Relaxed structures from a DFT study of O2 adsorbed on diamond(100)-(2×1), with one H on each dimer atom

They can include metastable forms and reference structures, such as a clean host or a free molecule. Learned potentials proposed many of the starting structures, and made any amorphous part.

A slab (C128H32O2, net moment 2 μB), relaxed in r2SCAN+rVV10 with the first 64 atoms held:
162
Lattice="10.0616 0 0 0 10.0616 0 0 0 25" pbc="T T F"
H 0 0.053 5.001
H 2.515 0.054 5
H 5.031 0.055 5
H 7.546 0.054 5
H 0 2.539 5.028
H 2.516 2.54 5.028
H 5.031 2.541 5.029
H 7.546 2.54 5.028
H 0 5.085 5
H 2.516 5.085 5
H 5.031 5.085 5.001
H 7.546 5.085 5
H 0 7.57 5.028
H 2.517 7.57 5.029
H 5.031 7.57 5.028
H 7.545 7.57 5.029
C 0 0.473 6.012
C 2.515 0.473 6.011
C 5.031 0.474 6.012
C 7.546 0.473 6.011
C 0 2.096 6.029
C 2.515 2.097 6.029
C 5.031 2.097 6.03
C 7.546 2.097 6.029
C 0 5.504 6.012
C 2.515 5.504 6.012
C 5.031 5.504 6.012
C 7.546 5.504 6.012
C 0 7.127 6.03
C 2.516 7.127 6.03
C 5.031 7.127 6.029
C 7.546 7.127 6.03
C 1.258 0.11 6.818
C 3.773 0.11 6.818
C 6.288 0.11 6.818
C 8.804 0.11 6.818
C 1.258 2.446 6.843
C 3.773 2.446 6.844
C 6.289 2.446 6.844
C 8.804 2.446 6.843
C 1.258 5.141 6.818
C 3.773 5.141 6.819
C 6.288 5.141 6.819
C 8.804 5.141 6.818
C 1.258 7.477 6.843
C 3.774 7.477 6.843
C 6.288 7.477 6.843
C 8.804 7.477 6.843
C 1.258 3.808 7.638
C 3.773 3.808 7.638
C 6.289 3.808 7.638
C 8.804 3.808 7.638
C 1.258 8.839 7.638
C 3.773 8.839 7.638
C 6.288 8.839 7.638
C 8.804 8.839 7.638
C 1.258 1.258 7.823
C 3.773 1.258 7.823
C 6.288 1.258 7.823
C 8.804 1.258 7.823
C 1.258 6.289 7.823
C 3.773 6.289 7.824
C 6.288 6.289 7.824
C 8.804 6.289 7.823
C 0 3.809 8.563
C 2.515 3.809 8.563
C 5.031 3.809 8.563
C 7.546 3.809 8.563
C 0 8.839 8.563
C 2.515 8.839 8.563
C 5.031 8.839 8.563
C 7.546 8.839 8.563
C 0 1.261 8.675
C 2.515 1.261 8.675
C 5.031 1.261 8.675
C 7.546 1.261 8.675
C 0 6.292 8.675
C 2.515 6.292 8.675
C 5.031 6.292 8.675
C 7.546 6.292 8.675
C 0 2.556 9.456
C 2.515 2.556 9.457
C 5.031 2.556 9.456
C 7.546 2.556 9.456
C 0 7.587 9.457
C 2.515 7.587 9.457
C 5.031 7.587 9.457
C 7.546 7.587 9.457
C 0 0.008 9.568
C 2.515 0.008 9.569
C 5.031 0.008 9.569
C 7.546 0.008 9.568
C 0 5.039 9.569
C 2.515 5.039 9.569
C 5.031 5.039 9.569
C 7.546 5.039 9.569
C 1.258 2.558 10.308
C 3.773 2.558 10.308
C 6.288 2.558 10.307
C 8.804 2.558 10.308
C 1.258 7.589 10.308
C 3.773 7.589 10.308
C 6.288 7.589 10.308
C 8.804 7.589 10.308
C 1.258 0.009 10.494
C 3.773 0.009 10.494
C 6.288 0.009 10.494
C 8.804 0.009 10.494
C 1.258 5.04 10.494
C 3.773 5.04 10.494
C 6.289 5.04 10.494
C 8.804 5.04 10.494
C 1.258 1.371 11.288
C 3.773 1.371 11.289
C 6.288 1.371 11.288
C 8.804 1.371 11.288
C 1.258 3.707 11.313
C 3.773 3.707 11.313
C 6.288 3.707 11.313
C 8.804 3.706 11.313
C 1.258 6.402 11.289
C 3.773 6.402 11.289
C 6.289 6.402 11.289
C 8.804 6.402 11.289
C 1.258 8.738 11.313
C 3.773 8.738 11.313
C 6.288 8.738 11.313
C 8.804 8.738 11.313
C 0 1.721 12.102
C 2.515 1.721 12.102
C 5.031 1.721 12.102
C 7.546 1.721 12.101
C 0 3.344 12.119
C 2.515 3.344 12.119
C 5.031 3.344 12.119
C 7.546 3.344 12.119
C 0 6.752 12.103
C 2.515 6.752 12.103
C 5.031 6.752 12.103
C 7.546 6.752 12.103
C 0 8.375 12.12
C 2.515 8.375 12.12
C 5.031 8.375 12.12
C 7.546 8.375 12.12
H 0.002 1.277 13.102
H 2.515 1.28 13.104
H 5.032 1.28 13.104
H 7.544 1.277 13.101
H 0 3.764 13.13
H 2.515 3.763 13.131
H 5.031 3.763 13.131
H 7.546 3.764 13.13
H 0 6.311 13.105
H 2.515 6.311 13.105
H 5.031 6.311 13.105
H 7.546 6.311 13.105
H -0.001 8.795 13.131
H 2.515 8.794 13.131
H 5.031 8.794 13.131
H 7.547 8.795 13.131
O 8.765 2.822 15.435
O 8.763 1.616 15.47

A slab (C128H32O2, net moment 2 μB), relaxed in r2SCAN+rVV10 with the first 64 atoms held:
162
Lattice="10.0616 0 0 0 10.0616 0 0 0 25" pbc="T T F"
H 0 0.053 5.001
H 2.515 0.054 5
H 5.031 0.055 5
H 7.546 0.054 5
H 0 2.539 5.028
H 2.516 2.54 5.028
H 5.031 2.541 5.029
H 7.546 2.54 5.028
H 0 5.085 5
H 2.516 5.085 5
H 5.031 5.085 5.001
H 7.546 5.085 5
H 0 7.57 5.028
H 2.517 7.57 5.029
H 5.031 7.57 5.028
H 7.545 7.57 5.029
C 0 0.473 6.012
C 2.515 0.473 6.011
C 5.031 0.474 6.012
C 7.546 0.473 6.011
C 0 2.096 6.029
C 2.515 2.097 6.029
C 5.031 2.097 6.03
C 7.546 2.097 6.029
C 0 5.504 6.012
C 2.515 5.504 6.012
C 5.031 5.504 6.012
C 7.546 5.504 6.012
C 0 7.127 6.03
C 2.516 7.127 6.03
C 5.031 7.127 6.029
C 7.546 7.127 6.03
C 1.258 0.11 6.818
C 3.773 0.11 6.818
C 6.288 0.11 6.818
C 8.804 0.11 6.818
C 1.258 2.446 6.843
C 3.773 2.446 6.844
C 6.289 2.446 6.844
C 8.804 2.446 6.843
C 1.258 5.141 6.818
C 3.773 5.141 6.819
C 6.288 5.141 6.819
C 8.804 5.141 6.818
C 1.258 7.477 6.843
C 3.774 7.477 6.843
C 6.288 7.477 6.843
C 8.804 7.477 6.843
C 1.258 3.808 7.638
C 3.773 3.808 7.638
C 6.289 3.808 7.638
C 8.804 3.808 7.638
C 1.258 8.839 7.638
C 3.773 8.839 7.638
C 6.288 8.839 7.638
C 8.804 8.839 7.638
C 1.258 1.258 7.823
C 3.773 1.258 7.823
C 6.288 1.258 7.823
C 8.804 1.258 7.823
C 1.258 6.289 7.823
C 3.773 6.289 7.824
C 6.288 6.289 7.824
C 8.804 6.289 7.823
C 0 3.809 8.563
C 2.515 3.809 8.563
C 5.031 3.808 8.563
C 7.546 3.809 8.563
C 0 8.839 8.563
C 2.515 8.839 8.563
C 5.031 8.839 8.563
C 7.546 8.839 8.563
C 0 1.261 8.675
C 2.515 1.261 8.675
C 5.03 1.261 8.675
C 7.546 1.261 8.675
C 0 6.292 8.675
C 2.515 6.292 8.675
C 5.031 6.292 8.675
C 7.546 6.292 8.675
C 0 2.556 9.456
C 2.515 2.556 9.457
C 5.031 2.556 9.456
C 7.546 2.555 9.456
C 0 7.587 9.456
C 2.515 7.587 9.457
C 5.031 7.587 9.457
C 7.546 7.587 9.457
C 0 0.008 9.568
C 2.515 0.008 9.568
C 5.031 0.008 9.568
C 7.546 0.008 9.568
C 0 5.039 9.568
C 2.515 5.039 9.569
C 5.031 5.039 9.569
C 7.546 5.039 9.568
C 1.258 2.558 10.308
C 3.773 2.558 10.308
C 6.288 2.558 10.307
C 8.804 2.558 10.307
C 1.258 7.589 10.308
C 3.773 7.589 10.308
C 6.288 7.589 10.308
C 8.804 7.589 10.308
C 1.258 0.009 10.494
C 3.773 0.009 10.494
C 6.288 0.009 10.494
C 8.804 0.009 10.494
C 1.258 5.04 10.494
C 3.773 5.04 10.494
C 6.288 5.04 10.494
C 8.804 5.04 10.494
C 1.258 1.371 11.289
C 3.773 1.371 11.289
C 6.288 1.371 11.288
C 8.804 1.371 11.288
C 1.258 3.707 11.313
C 3.773 3.707 11.313
C 6.288 3.707 11.312
C 8.804 3.706 11.312
C 1.258 6.402 11.289
C 3.773 6.402 11.289
C 6.288 6.402 11.289
C 8.804 6.402 11.289
C 1.258 8.738 11.313
C 3.773 8.738 11.313
C 6.288 8.738 11.313
C 8.804 8.738 11.313
C 0 1.721 12.102
C 2.515 1.721 12.102
C 5.031 1.721 12.102
C 7.546 1.721 12.101
C 0 3.343 12.119
C 2.515 3.344 12.119
C 5.031 3.344 12.119
C 7.546 3.344 12.118
C 0 6.752 12.102
C 2.515 6.752 12.102
C 5.031 6.752 12.102
C 7.546 6.752 12.102
C 0 8.375 12.119
C 2.515 8.375 12.119
C 5.031 8.375 12.119
C 7.546 8.375 12.119
H 0 1.279 13.103
H 2.515 1.28 13.104
H 5.032 1.281 13.104
H 7.545 1.277 13.102
H 0 3.763 13.131
H 2.515 3.763 13.131
H 5.032 3.763 13.131
H 7.544 3.767 13.127
H 0 6.311 13.104
H 2.515 6.311 13.104
H 5.031 6.311 13.104
H 7.546 6.311 13.104
H 0 8.795 13.13
H 2.515 8.794 13.13
H 5.031 8.794 13.13
H 7.546 8.795 13.131
O 8.803 2.261 15.402
O 7.75 2.802 15.637

A slab (C128H32O2, net moment 2 μB), relaxed in r2SCAN+rVV10 with the first 64 atoms held:
162
Lattice="10.0616 0 0 0 10.0616 0 0 0 25" pbc="T T F"
H 0 0.053 5.001
H 2.515 0.054 5
H 5.031 0.055 5
H 7.546 0.054 5
H 0 2.539 5.028
H 2.516 2.54 5.028
H 5.031 2.541 5.029
H 7.546 2.54 5.028
H 0 5.085 5
H 2.516 5.085 5
H 5.031 5.085 5.001
H 7.546 5.085 5
H 0 7.57 5.028
H 2.517 7.57 5.029
H 5.031 7.57 5.028
H 7.545 7.57 5.029
C 0 0.473 6.012
C 2.515 0.473 6.011
C 5.031 0.474 6.012
C 7.546 0.473 6.011
C 0 2.096 6.029
C 2.515 2.097 6.029
C 5.031 2.097 6.03
C 7.546 2.097 6.029
C 0 5.504 6.012
C 2.515 5.504 6.012
C 5.031 5.504 6.012
C 7.546 5.504 6.012
C 0 7.127 6.03
C 2.516 7.127 6.03
C 5.031 7.127 6.029
C 7.546 7.127 6.03
C 1.258 0.11 6.818
C 3.773 0.11 6.818
C 6.288 0.11 6.818
C 8.804 0.11 6.818
C 1.258 2.446 6.843
C 3.773 2.446 6.844
C 6.289 2.446 6.844
C 8.804 2.446 6.843
C 1.258 5.141 6.818
C 3.773 5.141 6.819
C 6.288 5.141 6.819
C 8.804 5.141 6.818
C 1.258 7.477 6.843
C 3.774 7.477 6.843
C 6.288 7.477 6.843
C 8.804 7.477 6.843
C 1.258 3.808 7.638
C 3.773 3.808 7.638
C 6.289 3.808 7.638
C 8.804 3.808 7.638
C 1.258 8.839 7.638
C 3.773 8.839 7.638
C 6.288 8.839 7.638
C 8.804 8.839 7.638
C 1.258 1.258 7.823
C 3.773 1.258 7.823
C 6.288 1.258 7.823
C 8.804 1.258 7.823
C 1.258 6.289 7.823
C 3.773 6.289 7.824
C 6.288 6.289 7.824
C 8.804 6.289 7.823
C 0 3.809 8.563
C 2.515 3.809 8.563
C 5.031 3.808 8.563
C 7.546 3.809 8.563
C 0 8.839 8.563
C 2.515 8.839 8.563
C 5.031 8.839 8.563
C 7.546 8.839 8.563
C 0 1.261 8.675
C 2.515 1.261 8.675
C 5.031 1.261 8.675
C 7.546 1.261 8.675
C 0 6.292 8.675
C 2.515 6.292 8.675
C 5.031 6.292 8.675
C 7.546 6.292 8.675
C 0 2.555 9.457
C 2.515 2.556 9.457
C 5.031 2.556 9.457
C 7.546 2.556 9.456
C 0 7.587 9.457
C 2.515 7.587 9.457
C 5.031 7.587 9.457
C 7.546 7.587 9.457
C 0 0.008 9.568
C 2.515 0.008 9.569
C 5.031 0.008 9.569
C 7.546 0.008 9.568
C 0 5.039 9.569
C 2.515 5.039 9.569
C 5.031 5.039 9.569
C 7.546 5.039 9.569
C 1.258 2.558 10.308
C 3.773 2.558 10.308
C 6.289 2.558 10.308
C 8.804 2.558 10.308
C 1.258 7.589 10.308
C 3.773 7.589 10.308
C 6.288 7.589 10.308
C 8.804 7.589 10.308
C 1.258 0.009 10.494
C 3.773 0.009 10.494
C 6.288 0.009 10.494
C 8.804 0.009 10.494
C 1.258 5.04 10.494
C 3.773 5.04 10.494
C 6.288 5.04 10.494
C 8.804 5.04 10.494
C 1.258 1.371 11.289
C 3.773 1.371 11.289
C 6.288 1.371 11.289
C 8.804 1.371 11.288
C 1.258 3.707 11.313
C 3.773 3.707 11.313
C 6.289 3.707 11.313
C 8.804 3.707 11.313
C 1.258 6.402 11.289
C 3.773 6.402 11.289
C 6.288 6.402 11.289
C 8.804 6.402 11.289
C 1.258 8.738 11.313
C 3.773 8.738 11.313
C 6.288 8.738 11.313
C 8.804 8.738 11.313
C 0 1.721 12.102
C 2.516 1.721 12.102
C 5.031 1.721 12.102
C 7.546 1.721 12.102
C 0 3.343 12.12
C 2.515 3.344 12.12
C 5.031 3.344 12.12
C 7.546 3.344 12.12
C 0 6.752 12.103
C 2.515 6.753 12.103
C 5.031 6.752 12.103
C 7.546 6.752 12.103
C 0 8.376 12.119
C 2.515 8.376 12.119
C 5.031 8.375 12.12
C 7.546 8.375 12.12
H 2.518 1.28 13.104
H 5.03 1.28 13.105
H 7.547 1.28 13.105
H 10.059 1.28 13.103
H 0 3.762 13.131
H 2.515 3.762 13.131
H 5.031 3.763 13.131
H 7.547 3.763 13.131
H 0 6.312 13.105
H 2.515 6.312 13.105
H 5.031 6.312 13.105
H 7.546 6.312 13.105
H 0.001 8.795 13.131
H 2.515 8.795 13.13
H 5.03 8.795 13.131
H 7.546 8.795 13.131
O 1.008 0.945 15.543
O 1.524 9.92 15.455

A slab (C128H32O2, net moment 2 μB), relaxed in r2SCAN+rVV10 with the first 64 atoms held:
162
Lattice="10.0616 0 0 0 10.0616 0 0 0 25" pbc="T T F"
H 0 0.053 5.001
H 2.515 0.054 5
H 5.031 0.055 5
H 7.546 0.054 5
H 0 2.539 5.028
H 2.516 2.54 5.028
H 5.031 2.541 5.029
H 7.546 2.54 5.028
H 0 5.085 5
H 2.516 5.085 5
H 5.031 5.085 5.001
H 7.546 5.085 5
H 0 7.57 5.028
H 2.517 7.57 5.029
H 5.031 7.57 5.028
H 7.545 7.57 5.029
C 0 0.473 6.012
C 2.515 0.473 6.011
C 5.031 0.474 6.012
C 7.546 0.473 6.011
C 0 2.096 6.029
C 2.515 2.097 6.029
C 5.031 2.097 6.03
C 7.546 2.097 6.029
C 0 5.504 6.012
C 2.515 5.504 6.012
C 5.031 5.504 6.012
C 7.546 5.504 6.012
C 0 7.127 6.03
C 2.516 7.127 6.03
C 5.031 7.127 6.029
C 7.546 7.127 6.03
C 1.258 0.11 6.818
C 3.773 0.11 6.818
C 6.288 0.11 6.818
C 8.804 0.11 6.818
C 1.258 2.446 6.843
C 3.773 2.446 6.844
C 6.289 2.446 6.844
C 8.804 2.446 6.843
C 1.258 5.141 6.818
C 3.773 5.141 6.819
C 6.288 5.141 6.819
C 8.804 5.141 6.818
C 1.258 7.477 6.843
C 3.774 7.477 6.843
C 6.288 7.477 6.843
C 8.804 7.477 6.843
C 1.258 3.808 7.638
C 3.773 3.808 7.638
C 6.289 3.808 7.638
C 8.804 3.808 7.638
C 1.258 8.839 7.638
C 3.773 8.839 7.638
C 6.288 8.839 7.638
C 8.804 8.839 7.638
C 1.258 1.258 7.823
C 3.773 1.258 7.823
C 6.288 1.258 7.823
C 8.804 1.258 7.823
C 1.258 6.289 7.823
C 3.773 6.289 7.824
C 6.288 6.289 7.824
C 8.804 6.289 7.823
C 0 3.809 8.563
C 2.515 3.809 8.563
C 5.031 3.808 8.563
C 7.546 3.809 8.563
C 0 8.839 8.563
C 2.515 8.839 8.563
C 5.031 8.839 8.563
C 7.546 8.839 8.563
C 0 1.261 8.675
C 2.515 1.261 8.675
C 5.031 1.261 8.675
C 7.546 1.261 8.675
C 0 6.292 8.675
C 2.515 6.292 8.675
C 5.031 6.292 8.675
C 7.546 6.292 8.675
C 0 2.556 9.456
C 2.515 2.556 9.457
C 5.031 2.556 9.457
C 7.546 2.556 9.457
C 0 7.587 9.457
C 2.515 7.587 9.457
C 5.031 7.587 9.457
C 7.546 7.587 9.457
C 0 0.008 9.568
C 2.515 0.008 9.569
C 5.031 0.008 9.569
C 7.546 0.008 9.569
C 0 5.039 9.569
C 2.515 5.039 9.569
C 5.031 5.039 9.569
C 7.546 5.039 9.569
C 1.258 2.558 10.308
C 3.773 2.558 10.308
C 6.288 2.558 10.308
C 8.804 2.558 10.308
C 1.258 7.589 10.308
C 3.773 7.589 10.308
C 6.288 7.589 10.308
C 8.804 7.589 10.308
C 1.258 0.009 10.494
C 3.773 0.009 10.494
C 6.288 0.009 10.494
C 8.804 0.009 10.494
C 1.258 5.04 10.494
C 3.773 5.04 10.494
C 6.289 5.04 10.494
C 8.804 5.04 10.494
C 1.258 1.371 11.289
C 3.773 1.371 11.289
C 6.288 1.371 11.289
C 8.804 1.371 11.289
C 1.258 3.707 11.313
C 3.773 3.707 11.313
C 6.289 3.707 11.313
C 8.804 3.707 11.313
C 1.258 6.402 11.289
C 3.773 6.402 11.289
C 6.289 6.402 11.289
C 8.804 6.402 11.289
C 1.258 8.738 11.313
C 3.773 8.738 11.313
C 6.288 8.738 11.313
C 8.804 8.738 11.313
C 0 1.721 12.102
C 2.515 1.721 12.102
C 5.031 1.721 12.102
C 7.546 1.721 12.102
C 0 3.344 12.119
C 2.515 3.344 12.12
C 5.031 3.344 12.12
C 7.546 3.344 12.119
C 0 6.752 12.102
C 2.515 6.752 12.102
C 5.031 6.752 12.103
C 7.546 6.752 12.102
C 0 8.375 12.119
C 2.515 8.375 12.119
C 5.031 8.375 12.12
C 7.546 8.375 12.119
H 2.517 1.28 13.104
H 5.03 1.28 13.105
H 7.547 1.28 13.105
H 10.06 1.28 13.104
H 0 3.763 13.131
H 2.515 3.763 13.131
H 5.031 3.763 13.131
H 7.546 3.763 13.131
H 0 6.312 13.105
H 2.515 6.312 13.105
H 5.031 6.311 13.105
H 7.546 6.311 13.105
H 2.517 8.795 13.13
H 5.03 8.795 13.131
H 7.547 8.795 13.131
H 10.06 8.795 13.13
O 1.928 0.023 15.535
O 0.723 0.067 15.503

A slab (C128H32O2, net moment 2 μB), relaxed in r2SCAN+rVV10 with the first 64 atoms held:
162
Lattice="10.0616 0 0 0 10.0616 0 0 0 25" pbc="T T F"
H 0 0.053 5.001
H 2.515 0.054 5
H 5.031 0.055 5
H 7.546 0.054 5
H 0 2.539 5.028
H 2.516 2.54 5.028
H 5.031 2.541 5.029
H 7.546 2.54 5.028
H 0 5.085 5
H 2.516 5.085 5
H 5.031 5.085 5.001
H 7.546 5.085 5
H 0 7.57 5.028
H 2.517 7.57 5.029
H 5.031 7.57 5.028
H 7.545 7.57 5.029
C 0 0.473 6.012
C 2.515 0.473 6.011
C 5.031 0.474 6.012
C 7.546 0.473 6.011
C 0 2.096 6.029
C 2.515 2.097 6.029
C 5.031 2.097 6.03
C 7.546 2.097 6.029
C 0 5.504 6.012
C 2.515 5.504 6.012
C 5.031 5.504 6.012
C 7.546 5.504 6.012
C 0 7.127 6.03
C 2.516 7.127 6.03
C 5.031 7.127 6.029
C 7.546 7.127 6.03
C 1.258 0.11 6.818
C 3.773 0.11 6.818
C 6.288 0.11 6.818
C 8.804 0.11 6.818
C 1.258 2.446 6.843
C 3.773 2.446 6.844
C 6.289 2.446 6.844
C 8.804 2.446 6.843
C 1.258 5.141 6.818
C 3.773 5.141 6.819
C 6.288 5.141 6.819
C 8.804 5.141 6.818
C 1.258 7.477 6.843
C 3.774 7.477 6.843
C 6.288 7.477 6.843
C 8.804 7.477 6.843
C 1.258 3.808 7.638
C 3.773 3.808 7.638
C 6.289 3.808 7.638
C 8.804 3.808 7.638
C 1.258 8.839 7.638
C 3.773 8.839 7.638
C 6.288 8.839 7.638
C 8.804 8.839 7.638
C 1.258 1.258 7.823
C 3.773 1.258 7.823
C 6.288 1.258 7.823
C 8.804 1.258 7.823
C 1.258 6.289 7.823
C 3.773 6.289 7.824
C 6.288 6.289 7.824
C 8.804 6.289 7.823
C 0 3.809 8.563
C 2.515 3.809 8.563
C 5.031 3.808 8.563
C 7.546 3.809 8.563
C 0 8.839 8.563
C 2.515 8.839 8.563
C 5.031 8.839 8.563
C 7.546 8.839 8.563
C 0 1.261 8.675
C 2.515 1.261 8.675
C 5.031 1.261 8.675
C 7.546 1.261 8.675
C 0 6.292 8.675
C 2.515 6.292 8.675
C 5.031 6.292 8.675
C 7.546 6.292 8.675
C 0 2.556 9.457
C 2.515 2.556 9.457
C 5.031 2.556 9.457
C 7.546 2.556 9.457
C 0 7.587 9.456
C 2.515 7.587 9.457
C 5.031 7.587 9.457
C 7.546 7.587 9.457
C 0 0.008 9.569
C 2.515 0.008 9.569
C 5.031 0.008 9.569
C 7.546 0.008 9.569
C 0 5.039 9.569
C 2.515 5.039 9.569
C 5.031 5.039 9.569
C 7.546 5.039 9.569
C 1.258 2.558 10.308
C 3.773 2.558 10.308
C 6.288 2.558 10.308
C 8.804 2.558 10.308
C 1.257 7.589 10.308
C 3.773 7.589 10.308
C 6.289 7.589 10.308
C 8.804 7.589 10.308
C 1.258 0.009 10.494
C 3.773 0.009 10.494
C 6.288 0.009 10.494
C 8.804 0.009 10.494
C 1.258 5.04 10.494
C 3.773 5.04 10.494
C 6.289 5.04 10.494
C 8.804 5.04 10.494
C 1.258 1.371 11.289
C 3.773 1.371 11.289
C 6.288 1.371 11.289
C 8.804 1.371 11.289
C 1.258 3.707 11.313
C 3.773 3.707 11.313
C 6.288 3.707 11.313
C 8.804 3.707 11.313
C 1.258 6.402 11.289
C 3.773 6.402 11.289
C 6.289 6.402 11.289
C 8.804 6.402 11.289
C 1.258 8.738 11.313
C 3.773 8.738 11.313
C 6.289 8.738 11.313
C 8.804 8.738 11.313
C 0 1.721 12.102
C 2.515 1.721 12.103
C 5.031 1.721 12.103
C 7.546 1.721 12.102
C 0 3.344 12.119
C 2.515 3.344 12.12
C 5.031 3.344 12.12
C 7.546 3.344 12.12
C 0 6.752 12.102
C 2.515 6.752 12.102
C 5.031 6.752 12.102
C 7.546 6.752 12.102
C 0 8.375 12.119
C 2.515 8.375 12.119
C 5.031 8.375 12.119
C 7.546 8.375 12.119
H 0 1.28 13.105
H 2.516 1.28 13.105
H 5.031 1.28 13.105
H 7.546 1.28 13.105
H 0 3.764 13.131
H 2.516 3.764 13.131
H 5.031 3.764 13.131
H 7.546 3.764 13.131
H 0.001 6.311 13.105
H 2.514 6.309 13.103
H 5.032 6.309 13.103
H 7.546 6.311 13.105
H 0 8.794 13.131
H 2.514 8.796 13.13
H 5.031 8.796 13.13
H 7.546 8.794 13.131
O 3.743 6.829 15.472
O 3.735 8.035 15.465
